Relaxed structures: amorphous Sn39In22Zn22Al17 oxide

A learned potential made each cell by melting and quenching, and DFT then relaxed it at 0 K.

A cell of the glass, with its volume free (Al7In9O62Sn15Zn8), relaxed in r2SCAN+rVV10:
101
Lattice="10.7452 0 0 0 10.7452 0 0 0 10.7452" pbc="T T T"
O 4.914 2.474 0.011
Zn 9.667 6.201 0.063
O 5.356 5.167 0.582
O 10.389 7.99 0.585
O 7.859 9.557 0.557
O 5.755 0.217 0.718
O 2.069 1.626 0.74
O 2.888 4.225 0.871
Sn 3.847 0.788 1.02
Sn 1.612 8.257 0.98
O 3.448 9.397 1.221
O 9.196 0.422 1.593
O 10.652 3.016 1.567
Sn 1.096 4.765 1.598
Sn 0.386 1.081 1.715
In 6.55 6.598 1.684
O 2.104 6.604 1.947
O 9.95 5.479 2.042
Zn 3.888 5.609 1.975
Sn 7.19 0.243 2.101
In 9.489 8.998 2.144
O 0.843 9.769 2.066
In 8.693 3.573 2.181
O 7.054 2.231 2.283
O 4.874 7.245 2.731
Al 4.256 8.877 2.73
O 7.853 7.916 2.804
O 4.112 1.4 2.933
O 5.803 9.758 2.947
O 7.392 5.119 3
In 5.484 2.912 3.475
O 1.682 4.22 3.497
O 0.814 0.81 3.685
O 4.615 4.751 3.661
In 9.032 6.366 3.712
O 2.918 9.412 3.776
O 10.545 8.279 3.923
Al 1.137 9.685 3.908
O 8.144 10.49 3.869
O 9.354 2.8 4.201
Zn 3.724 0.318 4.514
In 0.624 2.847 4.644
Sn 6.908 9.025 4.582
Zn 5.965 5.802 4.727
In 3.021 5.068 5.112
O 2.138 6.956 5.075
O 6.41 2.088 5.158
O 7.392 7.168 5.167
O 5.034 9.261 5.265
In 8.384 1.388 5.422
O 9.924 5.841 5.502
Zn 3.532 8.101 5.742
O 1.164 9.439 5.723
Sn 0.427 7.486 5.914
O 4.212 3.488 6.133
O 7.049 4.839 6.084
O 4.583 6.317 6.132
O 1.364 1.644 6.174
O 3.686 0.831 6.306
O 1.682 3.995 6.292
O 7.307 10.026 6.38
O 9.758 0.22 6.574
Al 0.778 0.11 6.689
Al 2.879 2.468 6.794
Sn 6.11 3.258 6.843
Sn 8.342 6.21 6.841
O 9.421 8.048 6.815
In 5.186 10.371 7.076
Al 8.812 9.647 7.241
O 8.041 2.552 7.336
Zn 0.43 4.55 7.634
O 0.907 6.527 7.668
O 4.033 8.505 7.658
O 5.535 1.689 7.929
O 6.973 7.184 8.013
Sn 4.921 6.683 8.099
O 9.249 4.999 8.204
O 1.356 10.552 8.255
O 2.868 2.769 8.63
O 5.649 4.57 8.606
O 0.194 2.804 8.798
O 6.084 10.034 8.942
Sn 9.004 3.056 9.021
O 3.285 5.703 8.95
O 8.772 9.539 8.987
Al 1.696 6.49 9.213
Sn 1.628 1.31 9.436
Zn 3.779 9.118 9.569
Sn 6.05 1.145 9.714
Sn 7.114 8.447 9.698
O 3.579 0.298 9.796
O 8.072 1.371 9.914
Sn 3.989 4.062 9.949
O 2.145 8.044 9.866
O 5.241 7.672 9.959
Zn 6.887 5.001 10.097
O 0.706 5.526 10.354
Al 9.073 10.671 10.384
O 0.007 0.503 10.478
O 8.421 4.016 10.699
O 7.784 6.749 10.679

A cell of the glass, with its volume free (Al6In8O60Sn15Zn9), relaxed in r2SCAN+rVV10:
98
Lattice="10.6985 0 0 0 10.6985 0 0 0 10.6985" pbc="T T T"
O 0.551 5.2 0.041
Sn 7.676 6.037 0
Sn 4.488 5.436 0.095
O 4.625 3.225 0.195
Al 6.451 3.187 0.304
O 8.374 4.01 0.303
Zn 5.767 8.947 0.343
O 10.547 8.349 0.626
O 4.602 7.377 0.712
O 10.469 1.578 0.754
Al 8.761 8.748 0.807
O 2.467 0.601 0.921
Al 3.195 2.319 0.911
O 6.212 4.954 0.998
O 7.219 1.868 1.324
O 8.503 6.964 1.618
O 3.091 5.487 1.675
Sn 1.175 4.84 1.845
O 2.483 8.902 1.766
O 2.003 3.04 2.123
Zn 8.519 3.357 2.126
O 6.335 9.684 2.095
O 9.02 9.789 2.247
O 4.226 1.7 2.333
Sn 3.531 7.271 2.448
In 0.269 9.003 2.653
Sn 3.084 0.052 2.775
In 0.288 1.914 2.757
O 10.275 4.072 2.763
Sn 7.56 0.404 2.9
O 0.693 6.539 2.92
O 1.181 0.134 3.349
O 5.26 6.814 3.306
O 8.998 1.748 3.393
In 9.272 6.05 3.377
O 7.826 4.378 3.697
Al 4.85 2.383 3.82
In 6.089 8.66 3.961
O 4.275 9.899 4.017
O 6.34 1.556 4.151
O 2.74 7.709 4.186
O 4.896 4.121 4.276
O 7.648 7.118 4.316
Sn 6.337 5.518 4.363
O 10.484 8.433 4.622
O 7.561 10.015 4.745
O 3.535 2.14 4.949
Zn 8.528 2.914 4.91
Sn 1.137 6.912 5.042
O 10.07 5.935 5.402
O 1.826 4.963 5.492
Zn 8.705 8.45 5.476
O 10.359 2.816 5.732
Zn 3.457 9.047 5.675
O 5.332 8.345 5.895
Sn 3.627 4.053 6.007
O 2.078 10.571 6.124
In 6.493 0.543 6.173
O 6.806 5.319 6.302
Al 3.08 1.246 6.408
O 7.643 2.271 6.537
O 4.2 5.913 6.541
O 1.896 7.964 6.642
Sn 0.04 4.527 6.675
O 4.534 0.384 6.909
O 9.48 10.477 7.111
Zn 9.56 1.72 7.181
O 2.47 2.754 7.187
O 7.816 7.865 7.169
Sn 5.978 6.957 7.271
In 0.726 9.696 7.339
O 5.023 3.326 7.402
Sn 6.975 3.815 7.77
O 9.03 4.152 7.783
In 2.892 6.705 8.015
O 0.881 5.703 8.076
O 6.836 10.397 8.087
Zn 4.991 9.831 8.332
O 4.699 7.866 8.495
O 10.27 8.393 8.472
Sn 8.42 9.263 8.476
Zn 3.533 3.196 8.825
O 10.231 2.146 8.998
O 6.399 5.529 9.026
O 1.379 10.65 9.237
O 3.384 5.127 9.268
O 6.971 2.57 9.401
O 9.17 6.154 9.464
Zn 9.878 4.187 9.607
O 2.101 7.774 9.721
Sn 0.226 6.99 9.759
Al 0.869 1.503 10.026
O 2.234 2.586 10.117
O 4.434 10.062 10.183
In 8.626 1.502 10.327
O 7.413 8.099 10.327
O 8.718 10.165 10.263
Sn 2.548 9.575 10.467

A cell of the glass, with its volume free (Al7In9O62Sn15Zn8), relaxed in r2SCAN+rVV10:
101
Lattice="10.8383 0 0 0 10.8383 0 0 0 10.8383" pbc="T T T"
O 1.713 2.354 0.049
Zn 1.262 4.32 0.188
Zn 4.954 4.983 0.412
O 2.161 8.231 0.405
In 10.36 1.829 0.453
Sn 6.628 2.406 0.468
Sn 6.65 9.551 0.588
Al 8.186 6.559 0.861
O 4.562 6.853 0.91
O 3.253 0.124 0.967
O 9.81 7.378 0.96
O 0.217 10.526 0.99
O 8.344 1.913 1.311
Sn 3.318 2.264 1.274
O 3.316 4.324 1.314
O 6.427 4.082 1.595
O 1.045 5.603 1.644
O 7.091 7.807 1.573
In 9.549 9.33 1.726
Sn 1.763 9.625 1.886
O 8.587 5.531 2.252
O 5.607 9.8 2.316
O 4.7 1.563 2.53
O 10.603 2.091 2.501
Sn 4.955 7.654 2.716
O 8.111 10.422 2.682
In 10.408 6.435 2.916
O 3.379 8.92 2.87
Al 4.052 10.698 2.906
O 2.248 2.799 2.979
Al 7.37 4.538 3.065
Sn 2.375 4.873 3.117
O 0.227 8.638 3.062
O 2.162 0.25 3.303
Sn 8.825 1.512 3.263
Al 1.058 1.619 3.631
O 4.045 6.038 3.554
O 8.34 3.376 4.065
O 6.685 5.691 4.241
Sn 6.677 10.062 4.181
Zn 4.084 2.225 4.304
O 0.855 5.537 4.269
O 10.202 0.429 4.403
O 5.687 3.317 4.446
O 5.85 8.178 4.44
O 4.854 10.822 4.591
O 7.446 1.056 4.704
O 9.532 7.147 4.825
Zn 10.096 9.186 4.839
O 3.113 4.151 5.034
Zn 7.56 7.206 5.113
O 0.744 2.453 5.172
Sn 4.959 5.068 5.175
O 8.112 9.24 5.342
Sn 7.175 2.787 5.746
O 3.121 1.693 5.885
In 10.67 5.942 6.07
Sn 10.525 1.119 6.295
Al 2.111 3.112 6.306
O 4.071 6.289 6.513
O 0.235 10.015 6.495
O 3.217 9.184 6.597
In 4.302 0.271 6.687
O 6.291 4.353 6.789
O 8.947 2.269 6.925
O 1.065 4.521 7.007
O 6.04 1.746 7.132
O 1.284 7.109 7.134
O 6.732 7.295 7.151
Sn 4.761 8.021 7.247
Zn 7.552 9.13 7.225
O 9.153 5.198 7.375
O 5.705 9.752 7.448
O 0.921 2.097 7.613
O 3.31 3.78 7.737
Sn 1.493 8.996 7.68
Sn 2.597 5.679 7.904
O 8.557 10.446 8.083
In 10.253 3.68 8.265
In 7.222 5.55 8.349
Zn 7.583 1.199 8.362
Sn 5.058 3.069 8.548
O 3.917 1.278 8.647
O 3.588 7.326 8.837
O 10.738 8.667 9.061
O 2.386 10.026 9.098
In 1.777 1.122 9.214
O 5.324 4.957 9.293
O 7.105 2.798 9.362
Al 9.646 10.038 9.398
O 10.446 0.766 9.494
O 1.525 5.628 9.602
O 7.963 6.209 10.071
Zn 4.329 10.829 10.056
O 10.299 3.676 10.287
O 5.061 9.032 10.298
In 0.523 7.196 10.458
Al 3.767 7.86 10.543
O 6.257 0.514 10.679
O 4.723 2.712 10.668
O 8.532 9.63 10.722

A cell of the glass, with its volume free (Al6In8O60Sn15Zn9), relaxed in r2SCAN+rVV10:
98
Lattice="10.6865 0 0 0 10.6865 0 0 0 10.6865" pbc="T T T"
In 1.879 4.222 0.102
O 3.028 7.035 0.158
O 8.771 5.729 0.396
O 7.541 8.574 0.421
Al 5.176 4.067 0.558
O 5.139 10.091 0.75
O 1.246 2.16 0.795
Zn 0.002 6.52 0.932
O 0.017 8.457 0.863
Sn 7.149 6.716 1.001
In 8.686 10.24 1.111
Zn 5.572 1.298 1.23
Zn 9.237 3.882 1.173
O 2.006 10.244 1.309
O 3.539 4.646 1.413
O 0.373 4.697 1.598
O 5.368 7.349 1.818
Sn 3.431 6.757 2.102
O 7.303 0.934 2.183
Al 2.105 1.298 2.186
O 3.885 1.782 2.186
Al 5.157 9.093 2.169
O 5.694 3.921 2.384
O 1.517 7.222 2.554
Sn 0.873 9.211 2.724
O 8.737 3.597 2.95
O 7.642 6.291 2.913
O 9.606 9.833 2.927
O 3.743 8.719 3.149
Sn 3.678 3.61 3.193
O 1.849 2.815 3.292
O 6.56 9.243 3.271
O 1.439 0.287 3.567
In 0.065 3.829 3.621
O 3.001 5.569 3.733
Sn 7.058 4.348 3.835
Sn 7.042 0.546 4.066
Al 1.52 6.693 4.342
Sn 6.762 7.525 4.321
O 0.05 5.699 4.52
O 5.675 5.884 4.647
O 0.657 8.35 4.572
O 6.976 2.479 4.875
Zn 9.498 9.267 4.902
O 4.457 3.722 5.004
O 5.31 0.31 5.111
Zn 4.097 9.126 5.07
Zn 0.786 0.852 5.269
O 8.475 7.628 5.345
O 10.401 2.59 5.355
O 8.097 4.732 5.521
O 2.849 7.293 5.496
O 8.102 10.534 5.544
Zn 5.112 2.129 5.749
Sn 3.839 5.539 5.947
O 5.797 8.372 5.916
O 2.067 4.61 6.049
Sn 9.513 6.047 6.123
O 10.594 10.092 6.417
O 2.094 1.644 6.509
O 3.113 9.878 6.538
In 8.474 2.864 6.565
In 1.464 8.696 6.592
Zn 6.339 10.372 6.827
Sn 1.003 3.243 6.966
O 0.356 6.951 7.011
O 10.024 4.382 7.314
O 4.541 2.31 7.546
O 5.248 5.611 7.488
In 6.687 7.319 7.501
Sn 3.359 0.72 7.805
O 7.55 1.345 7.772
In 9.125 10.59 7.799
O 10.22 1.761 7.877
O 8.463 6.454 7.867
O 2.831 6.246 8.067
O 7.527 9.251 8.142
Zn 5.447 3.749 8.371
O 5.061 10.487 8.407
O 7.412 3.715 8.491
Al 1.208 6.649 8.517
O 1.364 8.399 8.776
O 1.457 3.253 8.969
In 9.061 4.932 9.143
O 5.533 7.803 9.211
O 1.989 0.451 9.254
Sn 4.265 6.276 9.413
Al 7.492 2.156 9.51
Sn 0.312 1.779 9.735
O 4.034 4.257 9.759
O 0.457 5.71 9.776
Sn 6.253 9.634 9.776
O 10.164 10.622 10.093
O 7.539 0.472 10.233
O 9.178 2.821 10.233
Sn 1.237 9.537 10.312
O 6.07 2.656 10.587
O 5.97 5.54 10.62

A cell of the glass, with its volume free (Al7In9O62Sn15Zn8), relaxed in r2SCAN+rVV10:
101
Lattice="10.9145 0 0 0 10.9145 0 0 0 10.9145" pbc="T T T"
O 7.834 0.916 0.102
Al 5.023 8.768 0.118
Sn 3.787 3.635 0.18
O 1.843 4.581 0.204
O 5.244 10.488 0.366
O 8.275 5.933 0.539
O 0.302 8.462 0.662
Al 1.995 7.734 0.753
O 3.434 8.685 0.873
O 5.143 5.319 0.959
O 6.347 7.995 1.018
In 3.255 10.86 1.031
Zn 6.922 2.665 1.149
O 2.499 1.918 1.302
Sn 0.522 1.505 1.549
O 4.973 2.666 1.549
O 10.679 5.863 1.562
Zn 7.981 0.056 1.806
Al 1.296 4.906 1.91
O 1.335 10.55 2.013
O 2.309 6.616 2.076
O 8.505 9.128 2.073
O 3.036 4.215 2.218
O 0.301 3.348 2.326
O 8.038 3.634 2.299
Sn 10.494 9.519 2.261
O 9.861 0.532 2.415
Sn 8.926 5.384 2.449
Sn 4.221 5.774 2.699
Al 7.011 8.188 2.677
O 6.918 1.283 2.82
O 3.902 0.395 3.13
Sn 3.628 2.465 3.071
O 5.155 7.355 3.255
O 7.799 6.761 3.411
O 10.7 8.154 3.665
Zn 1.368 7.173 3.793
O 1.345 5.205 3.93
O 6.413 9.357 3.881
Sn 5.764 0.316 4.156
In 7.907 2.734 4.222
O 1.987 2.342 4.325
O 9.48 4.687 4.256
Sn 0.211 3.555 4.388
O 4.244 4.747 4.438
O 4.796 2.175 4.762
O 9.836 2.057 4.854
In 4.725 8.317 5.032
O 6.802 4.262 5.119
In 2.659 0.486 5.227
Zn 7.146 6.138 5.242
O 2.647 7.591 5.203
Zn 9.697 8.195 5.245
O 0.831 10.465 5.171
O 7.211 0.972 5.421
O 4.459 10.3 5.538
In 2.573 5.048 5.734
Al 5.315 3.596 5.751
Sn 10.214 0.457 5.942
O 9.074 9.81 6.133
O 0.676 4.093 6.281
O 5.556 6.927 6.29
O 8.36 7.267 6.361
O 0.13 7.457 6.708
Al 1.854 7.846 6.781
O 4.071 4.159 6.914
Zn 6.32 0.754 7.085
O 2.725 1.078 7.209
O 6.208 2.772 7.278
O 8.947 4.441 7.286
O 2.554 6.347 7.51
Sn 9.605 6.329 7.607
O 10.361 1.43 7.66
O 2.291 9.254 7.689
Sn 10.688 3.407 8.008
In 4.794 6.162 8.03
In 8.415 9.156 8.01
Zn 3.335 2.701 8.058
Al 3.287 10.687 8.247
O 5.045 10.831 8.292
O 7.694 0.166 8.469
Sn 7.413 3.693 8.547
O 1.636 3.511 8.662
O 6.728 5.548 8.861
O 10.759 5.42 9.005
O 8.94 7.462 9.135
O 10.044 9.973 9.087
O 9.145 2.93 9.338
Sn 1.887 5.427 9.298
O 3.868 5.04 9.547
In 1.001 9.387 9.533
Sn 9.295 0.896 9.604
O 5.274 7.636 9.658
O 3.984 2.134 9.798
In 5.852 1.005 9.924
O 2.612 10.571 9.899
O 1.758 7.327 9.969
O 6.467 3.069 10.183
O 0.06 1.178 10.601
Sn 6.481 6.333 10.736
Zn 9.962 6.79 10.797

A cell of the glass, with its volume free (Al6In8O60Sn15Zn9), relaxed in r2SCAN+rVV10:
98
Lattice="10.7091 0 0 0 10.7091 0 0 0 10.7091" pbc="T T T"
Sn 5.579 2.057 0.249
O 0.95 8.562 0.22
O 8.712 9.254 0.165
O 6.084 5.626 0.433
O 3.022 10.452 0.599
Sn 2.121 6.932 0.75
O 10.536 0.801 0.764
O 2.842 5.063 1.045
In 6.839 9.782 1.128
Zn 0.213 2.549 1.244
In 9.874 7.842 1.339
Zn 1.203 10.335 1.35
O 7.153 3.04 1.464
O 4.566 3.262 1.63
O 5.582 0.743 1.849
O 7.786 7.593 1.807
Sn 6.046 4.593 2.133
O 0.394 6.268 2.108
Zn 4.065 10.018 2.18
O 8.377 0.03 2.389
O 2.813 7.835 2.355
O 5.52 8.826 2.438
O 1.069 3.448 2.649
Sn 3.053 3.911 2.823
In 7.259 1.637 3.023
O 0.122 9.007 2.964
O 2.353 10.411 3.214
O 4.521 5.294 3.279
O 7.11 5.655 3.476
Sn 6.71 7.698 3.521
Al 1.848 8.702 3.485
Sn 0.168 4.971 3.729
O 9.014 3.826 3.955
Sn 9.491 10.144 4.042
O 0.134 1.086 4.193
O 3.094 2.365 4.236
O 6.12 2.928 4.257
O 2.288 5.153 4.3
Al 1.93 1.001 4.356
O 7.875 8.936 4.549
O 8.259 0.925 4.879
O 5.353 7.591 4.991
Sn 3.828 6.281 5.056
O 10.499 6.357 5.108
O 2.518 8.129 5.058
Sn 7.098 4.497 5.195
O 4.932 10.358 5.286
Sn 9.617 2.433 5.367
O 0.487 3.701 5.378
In 5.037 1.728 5.65
O 10.309 9.416 5.779
Zn 6.908 10.239 5.839
O 2.254 0.248 5.935
O 5.318 5.132 6.045
O 7.92 6.133 6.044
Zn 0.863 7.709 6.214
In 2.304 3.86 6.33
O 8.05 3.295 6.474
Sn 3.57 9.453 6.479
Al 9.578 5.94 6.576
O 2.632 5.924 6.784
O 10.382 1.742 7.031
O 3.772 2.473 6.997
In 6.241 7.054 6.967
O 6.414 0.973 7.175
In 0.577 10.626 7.242
O 7.061 8.946 7.348
Zn 8.958 8.851 7.311
O 4.304 7.768 7.412
O 10.097 7.342 7.533
O 1.935 8.806 7.705
O 10.029 4.817 7.816
Zn 7.374 2.357 8.12
O 1.898 3.164 8.285
O 4.053 10.545 8.319
Al 3.114 1.616 8.439
Al 3.154 6.689 8.424
O 9.704 10.149 8.5
In 10.504 3.042 8.657
O 6.784 6.116 8.746
Zn 6.064 10.132 8.653
O 1.691 0.591 8.925
O 4.053 5.207 9.064
Zn 10.463 6.216 9.139
O 6.188 3.279 9.446
O 8.836 2.175 9.461
Al 5.724 4.94 9.494
O 1.658 6.018 9.488
Sn 2.594 9.57 9.59
O 3.715 2.325 9.992
Sn 2.531 4.113 9.98
O 3.367 7.749 9.957
Sn 9.098 0.334 10.127
O 6.121 8.668 10.141
O 6.84 0.576 10.174
Sn 7.333 7.161 10.439
O 0.636 3.64 10.496
O 9.192 6.524 10.498
